Relaxed structures from a DFT study of the reaction H* + H* → H2(g) (recombinative desorption) at the two atoms of one dimer (Si-H and Si-H) on otherwise clean Si(001)-2×1, with one Ga atom just under the site

They can include metastable forms and reference structures, such as a clean host or a free molecule. Learned potentials proposed many of the starting structures, and made any amorphous part.

A slab (GaH34Si111, net moment 1 μB), relaxed in r2SCAN+rVV10 with the first 64 atoms held:
146
Lattice="15.3748 0 0 0 15.3748 0 0 0 22.5" pbc="T T F"
H 1.922 0.789 6
H 5.766 0.789 6
H 9.609 0.789 6
H 13.453 0.789 6
H 1.922 3.055 6
H 5.766 3.055 6
H 9.609 3.055 6
H 13.453 3.055 6
H 1.922 4.633 6
H 5.766 4.633 6
H 9.609 4.633 6
H 13.453 4.633 6
H 1.922 6.899 6
H 5.766 6.899 6
H 9.609 6.899 6
H 13.453 6.899 6
H 1.922 8.476 6
H 5.766 8.476 6
H 9.609 8.476 6
H 13.453 8.476 6
H 1.922 10.742 6
H 5.766 10.742 6
H 9.609 10.742 6
H 13.453 10.742 6
H 1.922 12.32 6
H 5.766 12.32 6
H 9.609 12.32 6
H 13.453 12.32 6
H 1.922 14.586 6
H 5.766 14.586 6
H 9.609 14.586 6
H 13.453 14.586 6
Si 1.922 1.922 6.968
Si 5.766 1.922 6.968
Si 9.609 1.922 6.968
Si 13.453 1.922 6.968
Si 1.922 5.766 6.968
Si 5.766 5.766 6.968
Si 9.609 5.766 6.968
Si 13.453 5.766 6.968
Si 1.922 9.609 6.968
Si 5.766 9.609 6.968
Si 9.609 9.609 6.968
Si 13.453 9.609 6.968
Si 1.922 13.453 6.968
Si 5.766 13.453 6.968
Si 9.609 13.453 6.968
Si 13.453 13.453 6.968
Si 0 1.922 8.327
Si 3.844 1.922 8.327
Si 7.687 1.922 8.327
Si 11.531 1.922 8.327
Si 0 5.766 8.327
Si 3.844 5.766 8.327
Si 7.687 5.766 8.327
Si 11.531 5.766 8.327
Si 0 9.609 8.327
Si 3.844 9.609 8.327
Si 7.687 9.609 8.327
Si 11.531 9.609 8.327
Si 0 13.453 8.327
Si 3.844 13.453 8.327
Si 7.687 13.453 8.327
Si 11.531 13.453 8.327
Si 3.906 -0.001 9.673
Si 11.605 0 9.675
Si 15.366 -0.001 9.681
Si 3.866 3.844 9.681
Si 7.644 3.849 9.698
Si 11.56 3.844 9.68
Si 15.316 3.843 9.676
Si 3.888 7.697 9.673
Si 7.648 7.68 9.693
Si 11.543 7.673 9.713
Si 15.344 7.691 9.68
Si 3.873 11.532 9.69
Si 7.634 11.53 9.689
Si 11.55 11.533 9.685
Si 15.323 11.535 9.676
Si 7.677 15.373 9.682
Si 1.959 -0.001 10.938
Si 1.894 3.841 10.932
Si 1.936 7.693 10.934
Si 1.899 11.532 10.938
Si 9.653 15.339 10.93
Si 9.613 3.831 10.96
Si 9.576 7.609 11.012
Si 9.591 11.496 10.955
Si 5.789 0 11.122
Si 13.493 0.003 11.133
Si 13.438 3.849 11.135
Si 5.739 3.871 11.136
Si 5.757 7.712 11.13
Si 13.464 7.699 11.129
Si 13.438 11.549 11.123
Si 5.751 11.533 11.156
Si 9.684 1.887 12.241
Si 1.933 1.923 12.263
Si 1.888 5.766 12.251
Si 1.927 9.612 12.267
Si 9.574 9.574 12.273
Si 9.624 13.429 12.277
Si 1.931 13.453 12.265
Si 9.6 5.657 12.405
Si 5.743 1.929 12.508
Si 13.48 1.922 12.535
Si 5.691 5.801 12.524
Si 13.478 5.783 12.533
Si 13.475 9.634 12.52
Si 5.771 13.472 12.548
Si 13.467 13.461 12.545
Si 5.791 9.618 12.575
Si 7.79 1.968 13.709
Si 11.442 9.608 13.74
Si 3.742 1.826 13.802
Si 11.465 1.839 13.782
Si 0.12 2.036 13.797
Si 0.103 5.664 13.796
Si 11.485 5.826 13.798
Si 3.689 5.898 13.77
Si 3.745 9.512 13.8
Si 0.109 9.732 13.799
Si 7.833 9.739 13.835
Si 0.118 13.354 13.8
Si 7.801 13.41 13.804
Si 3.744 13.57 13.805
Si 11.449 13.585 13.812
Ga 7.582 5.99 13.958
Si 1.002 0.009 14.535
Si 8.773 0.027 14.508
Si 2.849 3.86 14.522
Si 0.983 7.699 14.529
Si 2.858 11.54 14.536
Si 10.504 11.596 14.533
Si 8.592 3.983 14.559
Si 10.894 3.835 14.864
Si 10.838 7.743 15.031
Si 8.447 7.868 15.111
Si 8.294 11.596 15.246
Si 3.225 0.011 15.262
Si 10.98 0.034 15.261
Si 0.628 3.85 15.257
Si 3.202 7.697 15.253
Si 0.633 11.542 15.263
H 11.458 7.771 16.388
H 8.011 7.959 16.535

A slab (GaH34Si111, net moment 1 μB), relaxed in r2SCAN+rVV10 with the first 64 atoms held:
146
Lattice="15.3748 0 0 0 15.3748 0 0 0 22.5" pbc="T T F"
H 1.922 0.789 6
H 5.766 0.789 6
H 9.609 0.789 6
H 13.453 0.789 6
H 1.922 3.055 6
H 5.766 3.055 6
H 9.609 3.055 6
H 13.453 3.055 6
H 1.922 4.633 6
H 5.766 4.633 6
H 9.609 4.633 6
H 13.453 4.633 6
H 1.922 6.899 6
H 5.766 6.899 6
H 9.609 6.899 6
H 13.453 6.899 6
H 1.922 8.476 6
H 5.766 8.476 6
H 9.609 8.476 6
H 13.453 8.476 6
H 1.922 10.742 6
H 5.766 10.742 6
H 9.609 10.742 6
H 13.453 10.742 6
H 1.922 12.32 6
H 5.766 12.32 6
H 9.609 12.32 6
H 13.453 12.32 6
H 1.922 14.586 6
H 5.766 14.586 6
H 9.609 14.586 6
H 13.453 14.586 6
Si 1.922 1.922 6.968
Si 5.766 1.922 6.968
Si 9.609 1.922 6.968
Si 13.453 1.922 6.968
Si 1.922 5.766 6.968
Si 5.766 5.766 6.968
Si 9.609 5.766 6.968
Si 13.453 5.766 6.968
Si 1.922 9.609 6.968
Si 5.766 9.609 6.968
Si 9.609 9.609 6.968
Si 13.453 9.609 6.968
Si 1.922 13.453 6.968
Si 5.766 13.453 6.968
Si 9.609 13.453 6.968
Si 13.453 13.453 6.968
Si 0 1.922 8.327
Si 3.844 1.922 8.327
Si 7.687 1.922 8.327
Si 11.531 1.922 8.327
Si 0 5.766 8.327
Si 3.844 5.766 8.327
Si 7.687 5.766 8.327
Si 11.531 5.766 8.327
Si 0 9.609 8.327
Si 3.844 9.609 8.327
Si 7.687 9.609 8.327
Si 11.531 9.609 8.327
Si 0 13.453 8.327
Si 3.844 13.453 8.327
Si 7.687 13.453 8.327
Si 11.531 13.453 8.327
Si 3.867 0 9.682
Si 7.628 0 9.681
Si 3.905 3.843 9.677
Si 7.67 3.847 9.693
Si 11.59 3.846 9.683
Si 15.358 3.844 9.681
Si 3.85 7.695 9.677
Si 7.625 7.679 9.698
Si 11.523 7.673 9.706
Si 15.306 7.692 9.673
Si 3.91 11.535 9.681
Si 7.674 11.533 9.688
Si 11.592 11.532 9.686
Si 15.362 11.533 9.684
Si 11.556 15.37 9.679
Si 15.326 15.372 9.672
Si 1.9 0.003 10.937
Si 1.95 3.847 10.935
Si 1.881 7.698 10.933
Si 1.957 11.535 10.94
Si 9.59 15.335 10.934
Si 9.644 3.838 10.954
Si 9.559 7.61 11.006
Si 9.638 11.5 10.954
Si 5.741 0.012 11.14
Si 5.781 3.865 11.137
Si 13.481 3.855 11.134
Si 5.717 7.7 11.129
Si 13.427 7.702 11.13
Si 5.795 11.547 11.141
Si 13.486 11.536 11.137
Si 13.443 15.364 11.119
Si 9.612 1.893 12.23
Si 1.935 1.925 12.262
Si 1.888 5.774 12.252
Si 1.926 9.615 12.269
Si 9.648 9.572 12.264
Si 9.616 13.428 12.29
Si 1.93 13.458 12.264
Si 9.598 5.663 12.395
Si 5.768 1.939 12.538
Si 13.505 1.911 12.506
Si 5.698 5.792 12.528
Si 13.476 5.785 12.534
Si 5.766 9.626 12.541
Si 13.457 9.622 12.545
Si 13.469 13.46 12.545
Si 5.773 13.471 12.555
Si 11.481 1.933 13.726
Si 0.125 1.812 13.797
Si 7.817 1.874 13.751
Si 3.746 2.044 13.803
Si 3.691 5.674 13.768
Si 11.48 5.814 13.798
Si 0.1 5.89 13.801
Si 0.105 9.511 13.799
Si 3.743 9.73 13.808
Si 7.819 9.668 13.759
Si 11.431 9.686 13.784
Si 11.452 13.344 13.816
Si 3.742 13.36 13.803
Si 0.118 13.568 13.802
Si 7.789 13.642 13.836
Ga 7.598 5.991 13.955
Si 2.859 0.015 14.536
Si 0.982 3.856 14.524
Si 2.839 7.704 14.53
Si 0.995 11.535 14.537
Si 8.745 11.655 14.522
Si 10.523 15.347 14.534
Si 8.512 3.943 14.569
Si 10.825 3.848 14.888
Si 10.895 7.756 15.013
Si 8.503 7.864 15.104
Si 3.203 3.867 15.243
Si 10.958 11.521 15.245
Si 0.634 0.005 15.269
Si 8.305 0.09 15.268
Si 0.618 7.701 15.264
Si 3.219 11.545 15.262
H 11.472 7.746 16.389
H 8.024 8.002 16.51

A slab (GaH32Si111, net moment 1 μB), relaxed in r2SCAN+rVV10 with the first 64 atoms held:
144
Lattice="15.3748 0 0 0 15.3748 0 0 0 22.5" pbc="T T F"
H 1.922 0.789 6
H 5.766 0.789 6
H 9.609 0.789 6
H 13.453 0.789 6
H 1.922 3.055 6
H 5.766 3.055 6
H 9.609 3.055 6
H 13.453 3.055 6
H 1.922 4.633 6
H 5.766 4.633 6
H 9.609 4.633 6
H 13.453 4.633 6
H 1.922 6.899 6
H 5.766 6.899 6
H 9.609 6.899 6
H 13.453 6.899 6
H 1.922 8.476 6
H 5.766 8.476 6
H 9.609 8.476 6
H 13.453 8.476 6
H 1.922 10.742 6
H 5.766 10.742 6
H 9.609 10.742 6
H 13.453 10.742 6
H 1.922 12.32 6
H 5.766 12.32 6
H 9.609 12.32 6
H 13.453 12.32 6
H 1.922 14.586 6
H 5.766 14.586 6
H 9.609 14.586 6
H 13.453 14.586 6
Si 1.922 1.922 6.968
Si 5.766 1.922 6.968
Si 9.609 1.922 6.968
Si 13.453 1.922 6.968
Si 1.922 5.766 6.968
Si 5.766 5.766 6.968
Si 9.609 5.766 6.968
Si 13.453 5.766 6.968
Si 1.922 9.609 6.968
Si 5.766 9.609 6.968
Si 9.609 9.609 6.968
Si 13.453 9.609 6.968
Si 1.922 13.453 6.968
Si 5.766 13.453 6.968
Si 9.609 13.453 6.968
Si 13.453 13.453 6.968
Si 0 1.922 8.327
Si 3.844 1.922 8.327
Si 7.687 1.922 8.327
Si 11.531 1.922 8.327
Si 0 5.766 8.327
Si 3.844 5.766 8.327
Si 7.687 5.766 8.327
Si 11.531 5.766 8.327
Si 0 9.609 8.327
Si 3.844 9.609 8.327
Si 7.687 9.609 8.327
Si 11.531 9.609 8.327
Si 0 13.453 8.327
Si 3.844 13.453 8.327
Si 7.687 13.453 8.327
Si 11.531 13.453 8.327
Si 3.864 0.001 9.68
Si 3.913 3.849 9.679
Si 7.676 3.849 9.692
Si 11.605 3.847 9.673
Si 15.365 3.844 9.681
Si 3.848 7.697 9.676
Si 7.623 7.677 9.703
Si 11.502 7.668 9.719
Si 15.304 7.692 9.672
Si 3.912 11.535 9.683
Si 7.67 11.532 9.686
Si 11.595 11.533 9.682
Si 15.361 11.533 9.685
Si 7.626 15.373 9.68
Si 11.557 15.366 9.677
Si 15.324 15.372 9.674
Si 1.899 0.005 10.938
Si 1.957 3.848 10.936
Si 9.663 3.81 10.932
Si 1.879 7.701 10.932
Si 1.957 11.535 10.941
Si 9.639 11.485 10.939
Si 9.589 15.304 10.927
Si 9.537 7.562 11.041
Si 5.737 0.022 11.134
Si 5.79 3.885 11.143
Si 13.488 3.855 11.134
Si 5.712 7.717 11.131
Si 13.419 7.705 11.124
Si 13.484 11.539 11.14
Si 5.797 11.554 11.148
Si 13.441 15.366 11.121
Si 9.617 1.865 12.198
Si 1.896 5.776 12.248
Si 1.936 1.927 12.265
Si 1.921 9.615 12.271
Si 9.61 9.556 12.26
Si 9.609 13.399 12.295
Si 1.926 13.459 12.263
Si 9.597 5.586 12.441
Si 13.502 1.915 12.51
Si 5.769 1.954 12.526
Si 5.706 5.82 12.539
Si 13.5 5.793 12.529
Si 13.454 9.618 12.542
Si 13.461 13.462 12.55
Si 5.77 9.637 12.554
Si 5.769 13.487 12.552
Si 7.832 1.947 13.701
Si 11.467 1.942 13.71
Si 0.125 1.816 13.8
Si 3.754 2.054 13.803
Si 3.694 5.688 13.767
Si 11.529 5.765 13.824
Si 0.116 5.893 13.803
Si 0.102 9.512 13.804
Si 3.741 9.739 13.81
Si 7.82 9.666 13.784
Si 11.425 9.727 13.782
Si 11.442 13.338 13.821
Si 3.739 13.371 13.799
Si 0.115 13.571 13.801
Si 7.773 13.694 13.844
Ga 7.547 6.127 14.058
Si 2.86 0.028 14.534
Si 0.992 3.856 14.526
Si 8.515 4.052 14.5
Si 2.837 7.716 14.534
Si 0.99 11.54 14.537
Si 8.704 11.694 14.51
Si 10.516 15.356 14.525
Si 10.526 7.741 14.575
Si 10.804 3.841 14.914
Si 8.302 0.166 15.242
Si 3.213 3.877 15.243
Si 0.636 0.008 15.267
Si 0.617 7.705 15.271
Si 8.357 7.954 15.349
Si 10.919 11.532 15.278
Si 3.214 11.556 15.26

A slab (GaH32Si111, net moment 1 μB), relaxed in r2SCAN+rVV10 with the first 64 atoms held:
144
Lattice="15.3748 0 0 0 15.3748 0 0 0 22.5" pbc="T T F"
H 1.922 0.789 6
H 5.766 0.789 6
H 9.609 0.789 6
H 13.453 0.789 6
H 1.922 3.055 6
H 5.766 3.055 6
H 9.609 3.055 6
H 13.453 3.055 6
H 1.922 4.633 6
H 5.766 4.633 6
H 9.609 4.633 6
H 13.453 4.633 6
H 1.922 6.899 6
H 5.766 6.899 6
H 9.609 6.899 6
H 13.453 6.899 6
H 1.922 8.476 6
H 5.766 8.476 6
H 9.609 8.476 6
H 13.453 8.476 6
H 1.922 10.742 6
H 5.766 10.742 6
H 9.609 10.742 6
H 13.453 10.742 6
H 1.922 12.32 6
H 5.766 12.32 6
H 9.609 12.32 6
H 13.453 12.32 6
H 1.922 14.586 6
H 5.766 14.586 6
H 9.609 14.586 6
H 13.453 14.586 6
Si 1.922 1.922 6.968
Si 5.766 1.922 6.968
Si 9.609 1.922 6.968
Si 13.453 1.922 6.968
Si 1.922 5.766 6.968
Si 5.766 5.766 6.968
Si 9.609 5.766 6.968
Si 13.453 5.766 6.968
Si 1.922 9.609 6.968
Si 5.766 9.609 6.968
Si 9.609 9.609 6.968
Si 13.453 9.609 6.968
Si 1.922 13.453 6.968
Si 5.766 13.453 6.968
Si 9.609 13.453 6.968
Si 13.453 13.453 6.968
Si 0 1.922 8.327
Si 3.844 1.922 8.327
Si 7.687 1.922 8.327
Si 11.531 1.922 8.327
Si 0 5.766 8.327
Si 3.844 5.766 8.327
Si 7.687 5.766 8.327
Si 11.531 5.766 8.327
Si 0 9.609 8.327
Si 3.844 9.609 8.327
Si 7.687 9.609 8.327
Si 11.531 9.609 8.327
Si 0 13.453 8.327
Si 3.844 13.453 8.327
Si 7.687 13.453 8.327
Si 11.531 13.453 8.327
Si 7.67 0 9.685
Si 11.597 0 9.679
Si 3.855 3.839 9.68
Si 7.625 3.849 9.694
Si 15.304 3.843 9.677
Si 11.528 3.85 9.697
Si 3.905 7.69 9.676
Si 7.674 7.681 9.701
Si 11.586 7.682 9.688
Si 15.359 7.689 9.68
Si 3.868 11.529 9.687
Si 7.625 11.532 9.683
Si 11.554 11.537 9.68
Si 15.32 11.533 9.677
Si 3.908 15.371 9.678
Si 15.366 15.373 9.678
Si 9.641 0.009 10.938
Si 1.883 3.838 10.933
Si 1.951 7.688 10.936
Si 1.897 11.526 10.938
Si 9.586 11.552 10.932
Si 1.957 15.372 10.938
Si 9.568 3.904 10.985
Si 9.645 7.678 10.974
Si 5.723 3.844 11.137
Si 13.42 3.848 11.136
Si 5.778 7.681 11.138
Si 13.484 7.69 11.132
Si 5.744 11.514 11.15
Si 13.435 11.537 11.127
Si 5.79 15.356 11.138
Si 13.492 15.368 11.125
Si 9.624 9.633 12.244
Si 1.923 1.919 12.264
Si 9.63 1.948 12.251
Si 1.885 5.761 12.251
Si 1.932 9.607 12.27
Si 1.926 13.449 12.261
Si 9.615 13.469 12.28
Si 9.596 5.793 12.395
Si 5.742 1.907 12.53
Si 13.478 1.912 12.521
Si 5.685 5.762 12.533
Si 13.471 5.773 12.545
Si 13.473 9.62 12.527
Si 13.465 13.453 12.539
Si 5.786 9.592 12.563
Si 5.769 13.436 12.557
Si 7.785 1.861 13.75
Si 3.731 1.807 13.809
Si 11.461 1.804 13.76
Si 0.11 2.025 13.799
Si 0.1 5.656 13.799
Si 3.682 5.872 13.774
Si 11.493 5.92 13.842
Si 3.749 9.494 13.811
Si 11.452 9.537 13.767
Si 0.111 9.718 13.796
Si 7.843 9.668 13.784
Si 0.112 13.342 13.797
Si 7.789 13.267 13.831
Si 3.734 13.548 13.801
Si 11.447 13.571 13.803
Ga 7.583 5.703 13.967
Si 2.835 3.838 14.529
Si 0.984 7.687 14.532
Si 2.845 11.519 14.535
Si 10.558 11.545 14.528
Si 8.729 15.258 14.52
Si 0.993 15.371 14.534
Si 10.734 3.852 14.562
Si 8.694 7.654 14.61
Si 8.463 3.746 14.944
Si 10.951 7.753 15.246
Si 10.947 0.009 15.266
Si 0.613 3.839 15.26
Si 3.203 7.675 15.257
Si 0.621 11.529 15.262
Si 8.341 11.466 15.271
Si 3.215 15.364 15.262

A slab (GaH32Si111, net moment 1 μB), relaxed in r2SCAN+rVV10 with the first 64 atoms held:
144
Lattice="15.3748 0 0 0 15.3748 0 0 0 22.5" pbc="T T F"
H 1.922 0.789 6
H 5.766 0.789 6
H 9.609 0.789 6
H 13.453 0.789 6
H 1.922 3.055 6
H 5.766 3.055 6
H 9.609 3.055 6
H 13.453 3.055 6
H 1.922 4.633 6
H 5.766 4.633 6
H 9.609 4.633 6
H 13.453 4.633 6
H 1.922 6.899 6
H 5.766 6.899 6
H 9.609 6.899 6
H 13.453 6.899 6
H 1.922 8.476 6
H 5.766 8.476 6
H 9.609 8.476 6
H 13.453 8.476 6
H 1.922 10.742 6
H 5.766 10.742 6
H 9.609 10.742 6
H 13.453 10.742 6
H 1.922 12.32 6
H 5.766 12.32 6
H 9.609 12.32 6
H 13.453 12.32 6
H 1.922 14.586 6
H 5.766 14.586 6
H 9.609 14.586 6
H 13.453 14.586 6
Si 1.922 1.922 6.968
Si 5.766 1.922 6.968
Si 9.609 1.922 6.968
Si 13.453 1.922 6.968
Si 1.922 5.766 6.968
Si 5.766 5.766 6.968
Si 9.609 5.766 6.968
Si 13.453 5.766 6.968
Si 1.922 9.609 6.968
Si 5.766 9.609 6.968
Si 9.609 9.609 6.968
Si 13.453 9.609 6.968
Si 1.922 13.453 6.968
Si 5.766 13.453 6.968
Si 9.609 13.453 6.968
Si 13.453 13.453 6.968
Si 0 1.922 8.327
Si 3.844 1.922 8.327
Si 7.687 1.922 8.327
Si 11.531 1.922 8.327
Si 0 5.766 8.327
Si 3.844 5.766 8.327
Si 7.687 5.766 8.327
Si 11.531 5.766 8.327
Si 0 9.609 8.327
Si 3.844 9.609 8.327
Si 7.687 9.609 8.327
Si 11.531 9.609 8.327
Si 0 13.453 8.327
Si 3.844 13.453 8.327
Si 7.687 13.453 8.327
Si 11.531 13.453 8.327
Si 3.866 0.002 9.686
Si 7.625 -0.001 9.681
Si 15.32 -0.001 9.678
Si 3.903 3.841 9.675
Si 11.586 3.848 9.69
Si 15.357 3.841 9.681
Si 7.675 3.85 9.7
Si 3.854 7.692 9.679
Si 7.626 7.682 9.694
Si 11.529 7.681 9.697
Si 15.304 7.688 9.677
Si 3.906 11.534 9.677
Si 7.671 11.53 9.684
Si 11.599 11.532 9.68
Si 15.366 11.534 9.679
Si 11.555 15.369 9.681
Si 1.897 0.004 10.941
Si 1.949 3.843 10.935
Si 1.883 7.693 10.933
Si 1.957 11.536 10.94
Si 9.643 11.52 10.938
Si 9.585 15.354 10.93
Si 9.645 3.852 10.975
Si 9.569 7.626 10.984
Si 5.742 0.017 11.146
Si 13.483 3.838 11.137
Si 5.778 3.853 11.134
Si 5.723 7.686 11.136
Si 13.42 7.683 11.137
Si 5.79 11.547 11.133
Si 13.492 11.541 11.129
Si 13.436 15.37 11.131
Si 9.619 1.897 12.244
Si 1.931 1.926 12.27
Si 1.885 5.77 12.252
Si 1.924 9.612 12.263
Si 9.631 9.581 12.25
Si 9.615 13.436 12.277
Si 1.931 13.457 12.267
Si 9.595 5.738 12.396
Si 13.471 1.909 12.538
Si 5.685 5.769 12.531
Si 13.471 5.758 12.547
Si 5.741 9.623 12.529
Si 13.48 9.62 12.523
Si 5.768 13.466 12.548
Si 13.466 13.456 12.547
Si 5.783 1.942 12.555
Si 7.784 9.667 13.747
Si 0.115 1.812 13.803
Si 7.834 1.862 13.78
Si 3.751 2.045 13.804
Si 11.443 1.989 13.773
Si 11.492 5.611 13.842
Si 3.683 5.66 13.773
Si 0.101 5.874 13.801
Si 0.112 9.507 13.799
Si 3.732 9.725 13.808
Si 11.462 9.729 13.761
Si 11.442 13.343 13.807
Si 3.744 13.356 13.804
Si 0.118 13.565 13.805
Si 7.783 13.632 13.822
Ga 7.582 5.825 13.966
Si 2.872 0.015 14.538
Si 0.99 3.844 14.535
Si 2.835 7.694 14.528
Si 0.997 11.535 14.537
Si 8.726 11.645 14.518
Si 10.528 15.361 14.531
Si 8.688 3.872 14.612
Si 10.735 7.681 14.562
Si 8.463 7.782 14.938
Si 10.945 3.778 15.245
Si 0.649 0.003 15.263
Si 8.306 0.059 15.27
Si 3.211 3.858 15.258
Si 0.615 7.692 15.261
Si 3.22 11.541 15.265
Si 10.943 11.524 15.262
